Relaxed structures: Fm-3m SnF3(110) on P63/mmc MoSe2(0001)

2 cells of SnF3(110) on 11 of MoSe2(0001), with [001] along [5-4-10]; the film is strained by +2.2% and −4.2% in the plane and +2.4% along its normal. The learned potential PET-MAD placed the film on the substrate, for up to three pairs of terminations. DFT then relaxed up to 6 Å on each side of the interface, with the rest of the substrate held and the rest of the film rigid, and the same atoms of each slab alone.

The interface (72 F, 44 Mo, 88 Se and 24 Sn atoms), relaxed in r2SCAN+rVV10:
228
Lattice="-1.655 8.5995 0 -11.5849 -2.8665 0 0 0 56" pbc="T T F"
Se -9.925 -1.911 6.566
Se -11.58 0.955 6.566
Se -8.27 0.955 6.566
Se -4.96 0.955 6.566
Se -1.65 0.955 6.566
Se -9.925 3.822 6.566
Se -6.615 3.822 6.566
Se -3.305 3.822 6.566
Se -8.27 6.688 6.566
Se -4.96 6.688 6.566
Se -1.65 6.688 6.566
Mo -11.582 -0.956 8.221
Mo -8.272 -0.956 8.221
Mo -4.962 -0.956 8.221
Mo -9.927 1.91 8.221
Mo -6.617 1.91 8.221
Mo -3.307 1.91 8.221
Mo -11.582 4.777 8.221
Mo -8.272 4.777 8.221
Mo -4.962 4.777 8.221
Mo -1.652 4.777 8.221
Mo -3.307 7.643 8.221
Se -9.928 -1.912 9.87
Se -11.582 0.954 9.87
Se -8.273 0.954 9.87
Se -4.963 0.954 9.87
Se -1.653 0.954 9.87
Se -9.928 3.821 9.87
Se -6.617 3.821 9.87
Se -3.308 3.821 9.87
Se -8.273 6.687 9.87
Se -4.963 6.687 9.87
Se -1.653 6.687 9.87
Se -11.585 -0.955 13.155
Se -8.275 -0.956 13.155
Se -4.965 -0.955 13.155
Se -9.93 1.911 13.155
Se -6.62 1.911 13.155
Se -3.31 1.911 13.155
Se -11.585 4.777 13.155
Se -8.275 4.778 13.155
Se -4.965 4.777 13.155
Se -1.655 4.777 13.155
Se -3.31 7.644 13.155
Mo -9.93 -1.911 14.814
Mo -11.585 0.956 14.814
Mo -8.275 0.956 14.814
Mo -4.965 0.956 14.814
Mo -1.655 0.956 14.814
Mo -9.93 3.822 14.814
Mo -6.62 3.822 14.814
Mo -3.31 3.822 14.814
Mo -8.275 6.689 14.814
Mo -4.965 6.689 14.814
Mo -1.655 6.689 14.814
Se -11.585 -0.955 16.473
Se -8.275 -0.956 16.473
Se -4.965 -0.955 16.473
Se -9.93 1.911 16.473
Se -6.62 1.911 16.473
Se -3.31 1.911 16.473
Se -11.585 4.777 16.473
Se -8.275 4.778 16.473
Se -4.965 4.777 16.473
Se -1.655 4.777 16.473
Se -3.31 7.644 16.473
Se -9.93 -1.911 19.718
Se -11.585 0.956 19.718
Se -8.275 0.956 19.718
Se -4.965 0.956 19.718
Se -1.655 0.956 19.718
Se -9.93 3.822 19.718
Se -6.62 3.822 19.718
Se -3.31 3.822 19.718
Se -8.275 6.689 19.718
Se -4.965 6.689 19.718
Se -1.655 6.689 19.718
Mo -11.585 -0.955 21.377
Mo -8.275 -0.956 21.377
Mo -4.965 -0.955 21.377
Mo -9.93 1.911 21.377
Mo -6.62 1.911 21.377
Mo -3.31 1.911 21.377
Mo -11.585 4.777 21.377
Mo -8.275 4.778 21.377
Mo -4.965 4.777 21.377
Mo -1.655 4.777 21.377
Mo -3.31 7.644 21.377
Se -9.93 -1.911 23.036
Se -11.585 0.956 23.036
Se -8.275 0.956 23.036
Se -4.965 0.956 23.036
Se -1.655 0.956 23.036
Se -9.93 3.822 23.036
Se -6.62 3.822 23.036
Se -3.31 3.822 23.036
Se -8.275 6.689 23.036
Se -4.965 6.689 23.036
Se -1.655 6.689 23.036
Se -11.593 -0.981 26.295
Se -8.283 -0.982 26.293
Se -4.971 -0.975 26.296
Se -9.934 1.894 26.288
Se -6.622 1.894 26.292
Se -3.317 1.889 26.296
Se -11.588 4.756 26.299
Se -8.279 4.752 26.293
Se -4.973 4.76 26.293
Se -1.661 4.762 26.284
Se -3.315 7.625 26.297
Mo -11.594 0.937 27.941
Mo -8.277 0.936 27.942
Mo -3.313 3.806 27.945
Mo -8.281 6.659 27.946
Mo -9.939 -1.933 27.954
Mo -4.975 0.938 27.954
Mo -1.665 0.935 27.954
Mo -9.931 3.801 27.955
Mo -6.625 3.801 27.956
Mo -4.969 6.669 27.951
Mo -1.66 6.665 27.951
Se -11.597 -0.968 29.607
Se -8.274 -0.976 29.598
Se -4.976 -0.981 29.601
Se -9.935 1.879 29.591
Se -6.632 1.891 29.612
Se -3.319 1.902 29.608
Se -11.591 4.752 29.609
Se -8.276 4.756 29.614
Se -4.964 4.76 29.599
Se -1.659 4.754 29.598
Se -3.315 7.622 29.613
F -11.637 2.313 32.196
F -8.748 2.949 32.291
F -5.791 3.418 32.33
F -2.97 4.144 32.32
F -4.942 6.144 32.826
F -10.721 4.881 32.895
Sn -3.622 -0.329 33.047
Sn -9.511 -1.616 33.083
Sn -10.301 2.951 33.4
Sn -4.497 4.249 33.457
F -7.81 -1.541 34.23
F -1.967 -0.266 34.262
F -9.936 1.283 34.312
F -4.106 2.713 34.56
F -10.566 -2.249 34.743
F -4.788 -0.878 34.664
F -11.875 3.29 34.74
F -6.09 4.709 34.738
F -9.14 3.997 34.792
F -3.319 5.418 34.755
F -7.098 2.176 35.258
F -1.265 3.615 35.26
Sn -6.618 -0.567 35.929
Sn -0.845 0.852 35.944
Sn -7.493 3.909 35.976
Sn -1.698 5.341 35.972
F -7.883 5.818 36.357
F -2.084 7.245 36.38
F -11.879 2.4 37.347
F -6.087 3.833 37.347
F -8.738 3.235 37.35
F -2.946 4.669 37.35
F -10.817 -1.778 37.633
F -8.168 -1.18 37.615
F -5.025 -0.345 37.633
F -2.376 0.253 37.615
Sn -9.483 -1.482 39.059
Sn -3.691 -0.048 39.059
F -9.876 0.468 39.061
F -4.084 1.902 39.061
Sn -10.31 2.818 39.058
Sn -4.518 4.251 39.058
F -10.742 5.17 39.054
F -4.949 6.603 39.054
F -10.807 -1.781 40.494
F -8.155 -1.183 40.491
F -5.015 -0.348 40.494
F -2.363 0.25 40.491
F -11.892 2.403 40.759
F -8.748 3.238 40.777
F -6.1 3.836 40.759
F -2.956 4.671 40.777
Sn -6.587 -0.765 42.202
Sn -0.794 0.668 42.202
F -7.018 1.587 42.198
F -1.226 3.02 42.198
Sn -7.414 3.535 42.203
Sn -1.622 4.968 42.203
F -7.807 5.485 42.205
F -2.015 6.918 42.205
F -11.879 2.4 43.635
F -8.738 3.235 43.638
F -6.087 3.833 43.635
F -2.946 4.669 43.638
F -10.817 -1.778 43.921
F -8.168 -1.18 43.903
F -5.025 -0.345 43.921
F -2.376 0.253 43.903
F -10.688 5.001 45.203
F -4.895 6.434 45.203
Sn -9.442 -1.686 45.336
Sn -3.649 -0.253 45.336
Sn -10.291 2.633 45.391
Sn -4.499 4.066 45.391
F -9.895 0.162 45.737
F -4.102 1.595 45.737
F -10.886 -2.251 46.647
F -7.841 -1.505 46.561
F -5.094 -0.817 46.647
F -2.048 -0.071 46.561
F -12.18 2.398 46.619
F -6.388 3.831 46.619
F -9.133 3.218 47.332
F -3.34 4.651 47.332
F -7.004 1.029 47.571
F -1.212 2.462 47.571
Sn -6.595 -0.856 48.141
Sn -0.803 0.578 48.141
F -7.812 5.797 48.209
F -2.019 7.23 48.209
Sn -7.375 3.371 48.362
Sn -1.583 4.804 48.362
F -8.156 -0.955 49.227
F -2.363 0.479 49.227
F -11.053 -1.738 49.376
F -5.26 -0.305 49.376

The strained slab of Fm-3m SnF3(110) alone (72 F and 24 Sn atoms), relaxed in r2SCAN+rVV10:
96
Lattice="-1.655 8.5995 0 -11.5849 -2.8665 0 0 0 30.72" pbc="T T F"
F -11.516 2.125 6.728
F -5.706 3.507 6.752
F -8.683 2.86 6.919
F -2.878 4.248 6.943
F -10.737 4.746 7.525
F -4.936 6.148 7.512
Sn -9.452 -1.732 7.663
Sn -3.652 -0.333 7.663
Sn -10.261 2.808 7.976
Sn -4.46 4.217 7.994
F -7.786 -1.627 8.843
F -1.99 -0.216 8.846
F -9.888 1.145 8.906
F -4.094 2.575 8.96
F -10.565 -2.242 9.311
F -4.77 -0.84 9.308
F -11.873 3.115 9.308
F -6.082 4.546 9.308
F -9.127 3.862 9.411
F -3.335 5.3 9.414
F -7.078 2.06 9.986
F -1.281 3.496 9.987
Sn -6.625 -0.618 10.563
Sn -0.837 0.817 10.563
Sn -7.485 3.835 10.597
Sn -1.692 5.27 10.598
F -7.861 5.756 10.926
F -2.063 7.192 10.929
F -11.886 2.389 11.989
F -8.745 3.225 11.992
F -6.093 3.822 11.989
F -2.953 4.658 11.992
F -10.824 -1.789 12.275
F -8.175 -1.191 12.257
F -5.032 -0.356 12.275
F -2.383 0.242 12.257
Sn -9.49 -1.492 13.701
Sn -3.697 -0.059 13.701
F -9.883 0.458 13.703
F -4.09 1.891 13.703
Sn -10.317 2.807 13.7
Sn -4.525 4.241 13.7
F -10.748 5.159 13.696
F -4.956 6.592 13.696
F -10.814 -1.792 15.136
F -8.162 -1.194 15.133
F -5.021 -0.359 15.136
F -2.37 0.239 15.133
F -11.899 2.392 15.401
F -8.755 3.227 15.419
F -6.106 3.825 15.401
F -2.963 4.66 15.419
Sn -6.593 -0.776 16.844
Sn -0.801 0.657 16.844
F -7.025 1.576 16.84
F -1.232 3.009 16.84
Sn -7.421 3.524 16.845
Sn -1.628 4.957 16.845
F -7.814 5.474 16.847
F -2.022 6.907 16.847
F -11.886 2.389 18.277
F -8.745 3.225 18.28
F -6.093 3.822 18.277
F -2.953 4.658 18.28
F -8.175 -1.191 18.545
F -2.383 0.242 18.545
F -10.824 -1.789 18.563
F -5.032 -0.356 18.563
F -10.694 4.99 19.845
F -4.902 6.423 19.845
Sn -9.448 -1.697 19.978
Sn -3.656 -0.264 19.978
Sn -10.298 2.622 20.033
Sn -4.506 4.056 20.033
F -9.902 0.151 20.379
F -4.109 1.584 20.379
F -7.847 -1.515 21.203
F -2.055 -0.082 21.203
F -10.893 -2.261 21.289
F -5.101 -0.828 21.289
F -12.187 2.387 21.261
F -6.395 3.82 21.261
F -9.14 3.207 21.974
F -3.347 4.64 21.974
F -7.011 1.018 22.213
F -1.218 2.451 22.213
Sn -6.602 -0.866 22.783
Sn -0.81 0.567 22.783
F -7.819 5.786 22.851
F -2.026 7.219 22.851
Sn -7.382 3.36 23.004
Sn -1.59 4.793 23.004
F -8.163 -0.965 23.869
F -2.37 0.468 23.869
F -11.059 -1.749 24.018
F -5.267 -0.316 24.018
